Relaxed structures from a DFT study of these cases:
- MoCl5 adsorbed on a full inhibitor layer of (dimethylamino)trimethylsilane (bound by SiMe3(NMe2) + H* → SiC3H9* + C2H7N; 2.7 per nm²) on amorphous WO3 with 4.1 OH per nm² (a model of tungsten's native oxide)
- the reaction MoCl5 → MoCl4* + Cl* at a full inhibitor layer of (dimethylamino)trimethylsilane (bound by SiMe3(NMe2) + H* → SiC3H9* + C2H7N; 2.7 per nm²) on amorphous WO3 with 4.1 OH per nm² (a model of tungsten's native oxide)
- the reaction O-[C3H9Si]* + MoCl5 → O-MoCl4* + [C3H9Si]Cl at a full inhibitor layer of (dimethylamino)trimethylsilane (bound by SiMe3(NMe2) + H* → SiC3H9* + C2H7N; 2.7 per nm²) on amorphous WO3 with 4.1 OH per nm² (a model of tungsten's native oxide)
- the reaction O-H* + MoCl5 → O-MoCl4* + HCl at a full inhibitor layer of (dimethylamino)trimethylsilane (bound by SiMe3(NMe2) + H* → SiC3H9* + C2H7N; 2.7 per nm²) on amorphous WO3 with 4.1 OH per nm² (a model of tungsten's native oxide)
- MoCl5 adsorbed on a full inhibitor layer of (dimethylamino)trimethylsilane (bound by SiMe3(NMe2) + H* → SiC3H9* + C2H7N; 2.7 per nm²), less one molecule per cell, on amorphous WO3 with 4.1 OH per nm² (a model of tungsten's native oxide)
- the reaction MoCl5 → MoCl4* + Cl* at a full inhibitor layer of (dimethylamino)trimethylsilane (bound by SiMe3(NMe2) + H* → SiC3H9* + C2H7N; 2.7 per nm²), less one molecule per cell, on amorphous WO3 with 4.1 OH per nm² (a model of tungsten's native oxide)
- the reaction O-H* + MoCl5 → O-MoCl4* + HCl at a full inhibitor layer of (dimethylamino)trimethylsilane (bound by SiMe3(NMe2) + H* → SiC3H9* + C2H7N; 2.7 per nm²), less one molecule per cell, on amorphous WO3 with 4.1 OH per nm² (a model of tungsten's native oxide)
- the reaction O-[C3H9Si]* + MoCl5 → O-MoCl4* + [C3H9Si]Cl at a full inhibitor layer of (dimethylamino)trimethylsilane (bound by SiMe3(NMe2) + H* → SiC3H9* + C2H7N; 2.7 per nm²), less one molecule per cell, on amorphous WO3 with 4.1 OH per nm² (a model of tungsten's native oxide)

They can include metastable forms and reference structures, such as a clean host or a free molecule. Learned potentials proposed many of the starting structures, and made any amorphous part.

A slab (C9Cl5H30MoO75Si3W24, net moment 1 μB), relaxed in r2SCAN+rVV10 with the first 41 atoms held:
147
Lattice="13 0 0 -6.5 11.2583 0 0 0 30" pbc="T T F"
O 9.265 6.312 6
O 4.03 7.802 6.834
O 5.083 1.396 6.901
O 6.802 7.093 6.995
W 8.525 6.497 7.505
O 9.619 2.319 7.848
W 5.19 7.299 7.954
O -4.59 11.031 8.09
O 8.461 4.839 8.161
O -3.351 7.589 8.39
W 5.209 1.922 8.495
O -0.436 8.037 8.541
O 4.078 3.421 8.591
O 6.772 2.964 8.651
O 0 2.267 8.779
O 4.562 5.848 8.786
O 1.914 5.646 9.039
W 8.707 3.062 9.056
O 5.324 8.605 9.173
O 6.236 0.538 9.312
O -2.498 9.727 9.434
O 3.776 1.086 9.534
O 7.17 6.813 9.628
W -1.751 8.041 9.59
W 3.143 4.679 9.686
W -3.952 10.958 9.659
O -5.116 9.355 10.006
O -2.032 6.262 10.066
O 8.383 1.628 10.191
O 9.856 3.882 10.182
O 2.038 3.284 10.321
W 0.402 2.379 10.408
O 1.269 0.734 10.642
W 6.707 8.163 10.662
O -0.513 4.042 10.75
W 7.045 0.512 11.014
O 11.819 1.503 11.228
O 2.555 7.682 11.188
O 1.342 10.29 11.179
O 3.686 5.254 11.291
O -0.996 8.367 11.286
O 5.682 9.806 11.333
W -1.933 4.925 11.461
O 5.274 7.281 11.635
O 5.352 0.21 11.73
O -3.507 10.383 11.78
O 9.229 5.724 11.976
O 7.751 7.88 12.193
W 5.091 11.233 12.192
O -1.001 6.106 12.434
W 3.583 7.047 12.369
O 7.265 1.599 12.553
O 3.212 1.664 12.666
O 3.444 10.998 12.706
O 10.612 3.763 12.814
W 3.887 0.128 12.941
O 0.64 2.862 12.856
W -0.695 8.162 13.164
W 8.774 6.775 13.33
O -2.71 7.697 13.395
O 1.014 8.675 13.368
O 2.372 6.018 13.494
O 12.579 0.074 13.632
O 3.599 8.448 13.573
O -1.362 9.701 13.633
O 7.24 5.899 14.003
O 4.655 5.843 14.081
O 5.28 0.91 14.259
O 6.144 3.464 14.299
W 6.799 1.843 14.385
O 8.645 2.846 14.479
W 0.735 3.263 14.539
W 2.415 9.761 14.485
O -3.773 10.83 14.507
O 1.442 11.251 14.492
O 9.676 5.467 14.585
O 2.622 3.493 14.73
W 10.169 3.694 14.781
O -0.893 4.074 14.816
O -0.567 7.139 14.8
O 8.211 8.26 14.825
O 10.927 1.814 14.905
H -1.387 6.648 14.973
W 3.117 5.289 15.097
O 4.009 10.446 15.332
W 6.117 5.43 15.418
H 0.529 5.825 15.396
O 0.468 1.78 15.475
O 1.133 5.059 15.554
W 11.849 0.441 15.661
W -4.484 9.727 15.728
O 6.828 10.392 15.847
O 1.84 8.987 15.88
O 4.519 4.553 16.101
O 6.97 1.788 16.263
O 2.986 6.624 16.331
O 6.073 6.89 16.285
H 7.346 3.54 16.512
Cl -2.41 9.049 16.451
O 10.15 3.767 16.626
O 7.266 4.515 16.564
H -1.41 6.497 17.12
H 0.041 10.139 17.202
O 11.677 0.722 17.327
H -3.151 6.589 17.417
H 9.176 0.083 17.597
O 7.919 8.721 17.572
H 4.941 8.472 17.728
Cl 2.327 0.165 17.752
Si 7.05 1.196 17.84
H 0.043 3.795 17.764
C -2.202 6.224 17.816
H 3.468 9.453 17.774
H 9.471 1.783 17.892
H 0.657 7.88 17.866
H -1.374 10.914 17.943
Si 2.979 7.031 17.987
C -0.29 10.825 17.983
Si -2.331 4.408 18.106
C 8.848 0.942 18.184
C 3.963 8.584 18.201
H 0.706 6.198 18.418
C -0.707 3.621 18.54
C 1.199 7.17 18.491
H 5.122 2.509 18.571
H 4.846 5.523 18.633
H -0.796 2.545 18.688
H 3.301 4.667 18.715
H -2.008 6.762 18.748
H 6.588 3.454 18.836
C 6.167 2.452 18.889
C 3.792 5.626 18.895
H -0.027 10.381 18.948
H 8.438 4.607 19.102
Mo -4.959 9.434 19.136
H 9.047 0.709 19.233
H 4.121 8.768 19.268
C 9.38 4.154 19.415
H -0.331 4.066 19.467
H 1.123 7.501 19.53
H 9.199 3.119 19.696
H 6.177 2.136 19.936
H 3.737 5.832 19.968
Cl 6.488 10.804 20.022
Cl -2.955 9.438 20.172
H 9.713 4.692 20.308
Cl 7.299 7.624 20.322

A slab (C9Cl5H30MoO75Si3W24, net moment 1 μB), relaxed in r2SCAN+rVV10 with the first 41 atoms held:
147
Lattice="13 0 0 -6.5 11.2583 0 0 0 30" pbc="T T F"
O 9.265 6.312 6
O 4.03 7.802 6.834
O 5.083 1.396 6.901
O 6.802 7.093 6.995
W 8.525 6.497 7.505
O 9.619 2.319 7.848
W 5.19 7.299 7.954
O -4.59 11.031 8.09
O 8.461 4.839 8.161
O -3.351 7.589 8.39
W 5.209 1.922 8.495
O -0.436 8.037 8.541
O 4.078 3.421 8.591
O 6.772 2.964 8.651
O 0 2.267 8.779
O 4.562 5.848 8.786
O 1.914 5.646 9.039
W 8.707 3.062 9.056
O 5.324 8.605 9.173
O 6.236 0.538 9.312
O -2.498 9.727 9.434
O 3.776 1.086 9.534
O 7.17 6.813 9.628
W -1.751 8.041 9.59
W 3.143 4.679 9.686
W -3.952 10.958 9.659
O -5.116 9.355 10.006
O -2.032 6.262 10.066
O 8.383 1.628 10.191
O 9.856 3.882 10.182
O 2.038 3.284 10.321
W 0.402 2.379 10.408
O 1.269 0.734 10.642
W 6.707 8.163 10.662
O -0.513 4.042 10.75
W 7.045 0.512 11.014
O 11.819 1.503 11.228
O 2.555 7.682 11.188
O 1.342 10.29 11.179
O 3.686 5.254 11.291
O -0.996 8.367 11.286
O 5.682 9.806 11.333
W -1.933 4.925 11.461
O 5.275 7.28 11.634
O 5.354 0.21 11.732
O -3.505 10.384 11.78
O 9.23 5.724 11.977
O 7.752 7.879 12.193
W 5.092 11.233 12.191
O -1.001 6.106 12.433
W 3.583 7.047 12.369
O 7.267 1.601 12.552
O 3.214 1.663 12.672
O 3.444 10.998 12.706
O 10.615 3.763 12.814
W 3.888 0.126 12.944
O 0.641 2.862 12.855
W -0.695 8.16 13.164
W 8.774 6.775 13.33
O -2.711 7.698 13.395
O 1.014 8.673 13.368
O 2.373 6.018 13.494
O 12.579 0.075 13.631
O 3.601 8.448 13.572
O -1.361 9.701 13.634
O 7.242 5.896 14.004
O 4.656 5.843 14.082
O 5.284 0.91 14.263
O 6.143 3.465 14.299
W 6.802 1.844 14.384
O 8.647 2.85 14.473
W 0.737 3.263 14.538
W 2.415 9.76 14.483
O -3.769 10.825 14.509
O 1.443 11.251 14.491
O 9.68 5.468 14.587
O 2.624 3.493 14.73
W 10.171 3.695 14.781
O -0.892 4.073 14.817
O -0.567 7.137 14.8
O 8.207 8.258 14.822
O 10.927 1.814 14.904
H -1.386 6.644 14.97
W 3.118 5.289 15.097
O 4.009 10.446 15.331
W 6.119 5.429 15.42
H 0.53 5.825 15.396
O 0.469 1.779 15.473
O 1.135 5.059 15.553
W 11.848 0.441 15.66
W -4.486 9.723 15.729
O 6.828 10.392 15.845
O 1.841 8.987 15.879
O 4.52 4.553 16.103
O 6.986 1.795 16.262
O 2.986 6.624 16.331
O 6.076 6.889 16.286
H 7.346 3.537 16.513
Cl -2.415 9.035 16.451
O 10.151 3.764 16.627
O 7.266 4.513 16.565
H -1.425 6.501 17.123
H 0.03 10.152 17.164
O 11.677 0.722 17.326
H -3.164 6.581 17.438
H 9.171 0.054 17.617
O 7.915 8.726 17.573
Cl 2.33 0.169 17.75
H 0.055 3.812 17.748
H 3.521 9.433 17.73
Si 7.054 1.193 17.835
C -2.209 6.219 17.826
H 4.972 8.423 17.791
H 9.482 1.752 17.913
H 0.659 7.904 17.859
C -0.306 10.831 17.95
H -1.387 10.936 17.891
Si 2.972 7.028 17.988
Si -2.324 4.4 18.106
C 8.845 0.92 18.197
C 3.974 8.568 18.209
H 0.689 6.219 18.404
H 5.139 2.539 18.543
C -0.69 3.625 18.526
C 1.191 7.185 18.483
H 4.815 5.491 18.639
H -0.768 2.546 18.665
H 3.256 4.66 18.715
H -2.008 6.752 18.759
C 6.173 2.449 18.887
H 6.619 3.442 18.866
C 3.762 5.61 18.898
H -0.067 10.37 18.913
H 8.456 4.591 19.125
Mo -4.948 9.439 19.138
H 9.027 0.687 19.25
H 4.08 8.784 19.277
C 9.4 4.132 19.425
H -0.315 4.066 19.454
H 1.114 7.512 19.524
H 9.22 3.095 19.698
H 6.148 2.111 19.926
H 3.706 5.815 19.972
Cl 6.493 10.799 20.026
Cl -2.942 9.457 20.17
H 9.743 4.661 20.32
Cl 7.326 7.625 20.327

A slab (C9H30O75Si3W24), relaxed in r2SCAN+rVV10 with the first 41 atoms held:
141
Lattice="13 0 0 -6.5 11.2583 0 0 0 27.5" pbc="T T F"
O 9.265 6.312 6
O 4.03 7.802 6.834
O 5.083 1.396 6.901
O 6.802 7.093 6.995
W 8.525 6.497 7.505
O 9.619 2.319 7.848
W 5.19 7.299 7.954
O -4.59 11.031 8.09
O 8.461 4.839 8.161
O -3.351 7.589 8.39
W 5.209 1.922 8.495
O -0.436 8.037 8.541
O 4.078 3.421 8.591
O 6.772 2.964 8.651
O 0 2.267 8.779
O 4.562 5.848 8.786
O 1.914 5.646 9.039
W 8.707 3.062 9.056
O 5.324 8.605 9.173
O 6.236 0.538 9.312
O -2.498 9.727 9.434
O 3.776 1.086 9.534
O 7.17 6.813 9.628
W -1.751 8.041 9.59
W 3.143 4.679 9.686
W -3.952 10.958 9.659
O -5.116 9.355 10.006
O -2.032 6.262 10.066
O 8.383 1.628 10.191
O 9.856 3.882 10.182
O 2.038 3.284 10.321
W 0.402 2.379 10.407
O 1.269 0.734 10.642
W 6.707 8.163 10.662
O -0.513 4.042 10.75
W 7.045 0.512 11.014
O 11.819 1.503 11.228
O 2.555 7.682 11.188
O 1.342 10.29 11.179
O 3.686 5.254 11.291
O -0.996 8.367 11.286
O 5.682 9.823 11.331
W -1.937 4.939 11.462
O 5.277 7.286 11.636
O 5.363 0.181 11.736
O -3.509 10.383 11.773
O 9.254 5.769 11.987
O 7.76 7.891 12.193
W 5.107 11.236 12.217
W 3.584 7.046 12.365
O 7.25 1.638 12.522
O -1.003 6.102 12.472
O 3.214 1.686 12.605
O 3.448 10.993 12.704
O 10.577 3.754 12.786
W 3.871 0.153 12.928
O 0.617 2.794 12.882
W -0.707 8.167 13.172
O 1.002 8.773 13.246
W 8.767 6.796 13.366
O 2.34 6.029 13.483
O -2.676 7.655 13.47
O 3.593 8.456 13.551
O -1.383 9.692 13.669
O 6.077 11.248 13.682
O 7.199 5.912 13.987
O 4.612 5.857 14.082
O 5.269 0.94 14.212
W 6.777 1.897 14.345
O 6.094 3.503 14.257
W 2.366 9.777 14.403
O 7.906 0.01 14.464
O 8.601 2.796 14.484
O -3.724 10.915 14.513
W 0.69 3.216 14.561
O 9.587 5.407 14.562
O 2.581 3.482 14.729
W 10.133 3.674 14.737
O 10.901 1.776 14.799
O -0.935 4.037 14.788
O -0.37 7.269 14.86
O 8.227 8.182 14.861
W 3.056 5.287 15.081
O 3.93 10.43 15.337
W 6.082 5.454 15.403
H 0.416 5.751 15.353
H 0.262 7.807 15.386
O 0.406 1.756 15.541
O 1.066 5.025 15.53
W -4.651 9.795 15.606
W 11.731 0.448 15.71
O 1.738 8.908 15.738
O 4.466 4.592 16.092
H -0.923 10.217 16.131
O 6.701 10.42 16.082
O 6.836 1.787 16.249
H 3.76 1.649 16.328
O 2.884 6.627 16.309
O 6.058 6.91 16.283
H 7.221 3.506 16.562
O 10.121 3.737 16.572
O 7.172 4.488 16.566
H -1.85 6.617 16.744
O -3.76 9.619 17.044
C -0.57 10.466 17.135
H 0.445 10.086 17.241
O 11.374 0.844 17.323
C 4.155 1.692 17.345
H -3.515 6.649 17.327
Si 5.892 1.033 17.434
C -2.495 6.354 17.587
H 4.726 8.636 17.609
H 4.102 2.729 17.68
H -0.004 4.132 17.677
H 3.21 9.54 17.755
H -1.219 9.955 17.85
Si 2.844 7.091 17.943
H 0.527 7.985 17.885
H 3.511 1.083 17.986
Si -2.436 4.543 17.986
C 3.769 8.684 18.133
H 0.546 6.259 18.265
C -0.749 3.904 18.442
H -2.187 6.955 18.446
C 1.057 7.207 18.434
H -0.788 2.82 18.567
H 4.718 5.598 18.606
H 3.164 4.766 18.761
C 3.673 5.723 18.896
H 8.325 4.423 19.001
H 7.711 1.09 19.106
C 6.682 1.456 19.062
H 6.697 2.533 19.239
H 3.977 8.855 19.193
C 9.324 4.087 19.285
H 9.297 3.008 19.444
H -0.411 4.346 19.383
H 0.978 7.439 19.5
H 6.126 0.993 19.881
H 3.646 5.966 19.962
H 9.583 4.56 20.236

A slab (C9Cl5H30MoO75Si3W24, net moment 1 μB), relaxed in r2SCAN+rVV10 with the first 41 atoms held:
147
Lattice="13 0 0 -6.5 11.2583 0 0 0 30" pbc="T T F"
O 9.265 6.312 6
O 4.03 7.802 6.834
O 5.083 1.396 6.901
O 6.802 7.093 6.995
W 8.525 6.497 7.505
O 9.619 2.319 7.848
W 5.19 7.299 7.954
O -4.59 11.031 8.09
O 8.461 4.839 8.161
O -3.351 7.589 8.39
W 5.209 1.922 8.495
O -0.436 8.037 8.541
O 4.078 3.421 8.591
O 6.772 2.964 8.651
O 0 2.267 8.779
O 4.562 5.848 8.786
O 1.914 5.646 9.039
W 8.707 3.062 9.056
O 5.324 8.605 9.173
O 6.236 0.538 9.312
O -2.498 9.727 9.434
O 3.776 1.086 9.534
O 7.17 6.813 9.628
W -1.751 8.041 9.59
W 3.143 4.679 9.686
W -3.952 10.958 9.659
O -5.116 9.355 10.006
O -2.032 6.262 10.066
O 8.383 1.628 10.191
O 9.856 3.882 10.182
O 2.038 3.284 10.321
W 0.402 2.379 10.408
O 1.269 0.734 10.642
W 6.707 8.163 10.662
O -0.513 4.042 10.75
W 7.045 0.512 11.014
O 11.819 1.503 11.228
O 2.555 7.682 11.188
O 1.342 10.29 11.179
O 3.686 5.254 11.291
O -0.996 8.367 11.286
W -1.946 4.942 11.421
O 5.752 9.914 11.366
O 5.366 0.152 11.722
O 5.286 7.322 11.654
O -3.502 10.37 11.733
O 9.267 5.704 12.01
O 7.811 7.825 12.173
W 11.581 0.023 12.319
W 3.583 7.047 12.367
O 7.249 1.624 12.528
O 3.212 1.696 12.526
O -1.012 6.065 12.464
O 3.42 10.823 12.601
O 10.548 3.659 12.745
O 0.7 2.838 12.806
W 3.855 0.167 12.886
W -0.767 8.135 13.191
O 0.967 8.751 13.259
O 2.363 6.005 13.449
W 8.738 6.736 13.384
O -2.665 7.549 13.532
O 3.569 8.419 13.602
O -1.435 9.659 13.676
O 11.288 1.405 13.837
O 6.135 10.774 13.778
O 7.214 5.88 14.018
O 4.634 5.846 14.098
O 5.238 0.945 14.158
O 6.187 3.5 14.253
W 6.769 1.856 14.379
W 2.285 9.732 14.366
O -3.807 10.918 14.397
O 1.341 11.232 14.44
W 0.775 3.153 14.506
O 8.709 2.561 14.576
W 10.228 3.506 14.589
O 9.598 5.189 14.555
O 2.643 3.45 14.709
O -0.902 3.89 14.771
O 8.221 8.141 14.821
O -0.377 7.234 14.857
W 3.07 5.276 15.065
O 0.534 1.599 15.339
H 0.405 5.71 15.25
O 3.88 10.538 15.312
W 11.799 0.399 15.394
O 1.077 4.996 15.386
H 0.234 7.754 15.419
W 6.084 5.411 15.463
W -4.715 9.793 15.502
O 1.734 8.934 15.769
H 3.571 1.283 15.987
O 10.895 1.979 15.969
O 4.474 4.577 16.116
O 6.637 10.332 16.073
O 6.639 1.763 16.257
O 2.831 6.586 16.293
O 6.082 6.884 16.31
H 7.252 3.478 16.644
O 7.195 4.455 16.588
H -0.805 10.133 16.564
O 10.12 4.008 16.762
O -3.764 9.684 16.903
C 3.834 1.528 17.012
H 3.626 2.585 17.177
H 9.008 6.697 17.263
Si 5.598 1.158 17.471
C -0.561 10.594 17.526
H 3.189 0.949 17.682
H 4.518 8.512 17.672
H 0.492 10.401 17.742
H 0.362 8.014 17.768
Cl 11.91 0.546 17.918
Mo 10.774 2.842 17.871
Cl 0.028 3.505 17.919
H 0.255 6.246 17.941
H 3.031 9.443 17.913
Si 2.619 6.99 17.954
H -2.766 7.735 18.006
C -3.443 6.897 18.186
C 3.577 8.552 18.226
Cl 8.957 1.491 18.33
C 0.794 7.142 18.257
H -1.172 10.108 18.291
H -2.845 6.016 18.419
H 6.758 8.633 18.381
H 2.832 4.621 18.656
H 4.406 5.443 18.707
H 6.165 3.099 18.904
C 3.338 5.561 18.893
C 5.892 2.054 19.073
H -5.076 9.667 19.214
H 0.622 7.25 19.332
H 3.824 8.657 19.285
C 7.329 8.755 19.303
H 4.947 2.056 19.626
Si 8.421 7.279 19.603
H 6.659 1.614 19.707
Cl 7.135 5.647 19.846
Cl 10.587 3.712 19.981
H 3.21 5.738 19.965
H 6.621 8.885 20.124
H -2.933 8.3 21.121
C -3.618 7.45 21.185
H -3.028 6.553 21.378
H -4.279 7.613 22.039

A slab (C6Cl4H21MoO75Si2W24, net moment 1 μB), relaxed in r2SCAN+rVV10 with the first 41 atoms held:
133
Lattice="13 0 0 -6.5 11.2583 0 0 0 30" pbc="T T F"
O 9.265 6.312 6
O 4.03 7.802 6.834
O 5.083 1.396 6.901
O 6.802 7.093 6.995
W 8.525 6.497 7.505
O 9.619 2.319 7.848
W 5.19 7.299 7.954
O -4.59 11.031 8.09
O 8.461 4.839 8.161
O -3.351 7.589 8.39
W 5.209 1.922 8.495
O -0.436 8.037 8.541
O 4.078 3.421 8.591
O 6.772 2.964 8.651
O 0 2.267 8.779
O 4.562 5.848 8.786
O 1.914 5.646 9.039
W 8.707 3.062 9.056
O 5.324 8.605 9.173
O 6.236 0.538 9.312
O -2.498 9.727 9.434
O 3.776 1.086 9.534
O 7.17 6.813 9.628
W -1.751 8.041 9.59
W 3.143 4.679 9.686
W -3.952 10.958 9.659
O -5.116 9.355 10.006
O -2.032 6.262 10.066
O 8.383 1.628 10.191
O 9.856 3.882 10.182
O 2.038 3.284 10.321
W 0.402 2.379 10.408
O 1.269 0.734 10.642
W 6.707 8.163 10.662
O -0.513 4.042 10.75
W 7.045 0.512 11.014
O 11.819 1.503 11.228
O 2.555 7.682 11.188
O 1.342 10.29 11.179
O 3.686 5.254 11.291
O -0.996 8.367 11.286
W -1.945 4.941 11.402
O 5.762 9.922 11.394
O 5.362 0.129 11.71
O 5.305 7.311 11.652
O -3.51 10.372 11.742
O 9.28 5.695 12.069
O 7.843 7.832 12.159
W 11.594 0.029 12.342
W 3.589 7.039 12.361
O 7.233 1.615 12.526
O 3.231 1.707 12.491
O -1.027 6.064 12.467
O 10.526 3.578 12.624
O 3.429 10.828 12.618
O 0.763 2.816 12.749
W 3.86 0.182 12.885
W -0.763 8.103 13.2
O 0.974 8.711 13.234
W 8.718 6.769 13.39
O 2.403 6.015 13.462
O 3.622 8.43 13.576
O -2.667 7.495 13.659
O -1.443 9.625 13.66
O 6.105 10.833 13.825
O 11.224 1.454 13.869
O 5.232 0.946 14.137
O 4.681 5.806 14.112
O 7.288 5.858 14.091
W 2.298 9.711 14.307
W 6.793 1.82 14.418
W 0.806 3.175 14.446
W 10.278 3.357 14.45
O 6.241 3.481 14.352
O -3.807 10.96 14.42
O 1.298 11.165 14.39
O 8.728 2.443 14.551
O -0.848 3.94 14.605
O 2.688 3.441 14.693
O 9.665 4.997 14.653
O 8.104 8.242 14.732
O -0.337 7.236 14.868
W 3.129 5.25 15.075
H 0.458 5.718 15.226
O 0.481 1.63 15.279
O 3.839 10.652 15.299
O 1.124 4.999 15.36
H 0.285 7.757 15.417
W 11.745 0.501 15.471
W 6.119 5.374 15.532
W -4.795 9.859 15.485
O 1.823 8.886 15.724
O 10.954 2.271 16.031
H -1.044 10.002 16.046
H 3.601 1.452 16.102
O 6.582 10.46 16.117
O 4.52 4.531 16.15
O 6.668 1.56 16.251
O 2.905 6.541 16.325
O 6 6.891 16.292
O 7.295 4.57 16.662
O -3.872 9.63 16.886
H 7.8 3.81 17.04
C 3.933 1.497 17.139
C -0.734 10.251 17.064
H 0.299 9.929 17.202
O -2.054 4.715 17.338
Si 5.643 0.813 17.388
H 3.889 2.539 17.46
H 3.232 0.925 17.753
H 0.357 7.729 17.764
H 4.53 8.56 17.755
H -1.373 9.697 17.754
Cl 11.573 0.51 17.91
Cl 0.564 3.165 17.864
H 2.979 9.405 17.874
Mo -1.806 3.201 17.971
Si 2.706 6.937 17.987
H 0.437 5.979 18.055
Cl 8.925 2.563 18.237
C 3.556 8.56 18.25
C 0.881 6.944 18.309
H 3.106 4.601 18.73
H 4.617 5.535 18.729
C 3.546 5.579 18.935
C 6.168 1.19 19.126
H 6.23 2.261 19.325
H 3.728 8.716 19.318
H 7.121 0.738 19.399
H 0.7 7.111 19.375
H 5.397 0.778 19.784
H 3.421 5.776 20.004
Cl -1.631 3.374 20.242
